Relaxed point defects in InTaO4 (P2/c)

Each is one defect in a periodic cell, named by the atoms that it adds and removes. Nearby atoms may have rearranged, and its site needn't be the most stable one. Unless it was free, the lattice is the bulk crystal's, which may come from another functional.

One O vacancy (In16O63Ta16), relaxed in r2SCAN:
95
Lattice="9.6849 -5.7989 0.0068 -19.3698 0 -0.0136 -9.4394 11.5978 -10.3407" pbc="T T T"
O -25.012 10.993 -10.022
O -20.155 10.991 -10.027
O -15.333 10.981 -9.996
O -10.489 10.985 -10.032
O -20.393 8.002 -9.85
O -15.556 7.986 -9.838
O -10.713 7.999 -9.837
O -5.865 7.984 -9.827
Ta -19.14 6.813 -9.084
Ta -9.473 6.802 -9.054
In -26.4 9.701 -9.079
In -21.579 9.728 -9.064
In -11.915 9.721 -9.075
Ta -14.349 6.795 -9.003
Ta -4.623 6.786 -9.038
In -16.715 9.655 -8.971
O -22.751 8.002 -8.293
O -17.921 7.96 -8.262
O -13.078 7.996 -8.268
O -8.232 8 -8.268
O -18.141 5.171 -8.127
O -13.292 5.194 -8.077
O -8.451 5.2 -8.097
O -3.583 5.213 -8.077
O -20.188 6.392 -7.419
O -15.402 6.384 -7.409
O -10.548 6.405 -7.447
O -5.678 6.4 -7.408
O -15.609 3.587 -7.252
O -10.764 3.592 -7.256
O -1.085 3.558 -7.269
O -5.875 3.601 -7.231
Ta -19.238 4.746 -6.554
In -2.283 1.844 -6.454
In -11.948 1.881 -6.485
In 2.59 1.873 -6.462
Ta -14.379 4.795 -6.47
Ta -9.516 4.788 -6.476
Ta -4.686 4.766 -6.466
In -7.474 1.436 -6.203
O -13.131 3.595 -5.689
O -8.297 3.621 -5.688
O -3.393 3.605 -5.676
O -17.952 3.66 -5.704
O -13.314 0.607 -5.489
O -3.666 0.578 -5.485
O 1.172 0.616 -5.507
O -10.612 5.218 -4.86
O -20.161 5.262 -4.886
O -15.462 5.206 -4.845
O -5.734 5.205 -4.839
O -15.666 2.202 -4.669
O -10.797 2.202 -4.684
O -5.976 2.198 -4.654
O -1.119 2.226 -4.669
Ta -14.409 1.006 -3.904
Ta -4.75 1.019 -3.883
Ta 0.099 0.998 -3.884
In -21.671 3.933 -3.896
In -16.849 3.912 -3.88
In -7.149 3.915 -3.917
In -12.021 3.952 -3.889
Ta -9.667 1.011 -3.785
O -18.033 2.2 -3.109
O -13.179 2.213 -3.115
O -8.343 2.185 -3.131
O -3.494 2.207 -3.106
O -13.386 -0.587 -2.917
O -8.578 -0.587 -2.918
O -3.74 -0.597 -2.9
O 1.111 -0.608 -2.926
O -15.485 0.602 -2.274
O -5.828 0.6 -2.256
O -0.983 0.597 -2.268
O -10.702 0.622 -2.247
O -10.869 -2.18 -2.09
O -6.062 -2.201 -2.071
O -1.204 -2.218 -2.089
O 3.639 -2.187 -2.074
In -7.212 -3.942 -1.304
In -2.447 -3.908 -1.269
In 2.464 -3.914 -1.302
In 7.292 -3.928 -1.295
Ta -14.484 -0.991 -1.303
Ta -9.605 -1.031 -1.266
Ta -4.834 -0.989 -1.289
Ta 0.028 -1.013 -1.307
O -13.247 -2.203 -0.534
O -8.401 -2.224 -0.486
O -3.592 -2.2 -0.52
O 1.27 -2.211 -0.528
O -8.636 -5.206 -0.351
O 1.039 -5.193 -0.353
O -3.807 -5.21 -0.305
O 5.887 -5.205 -0.323
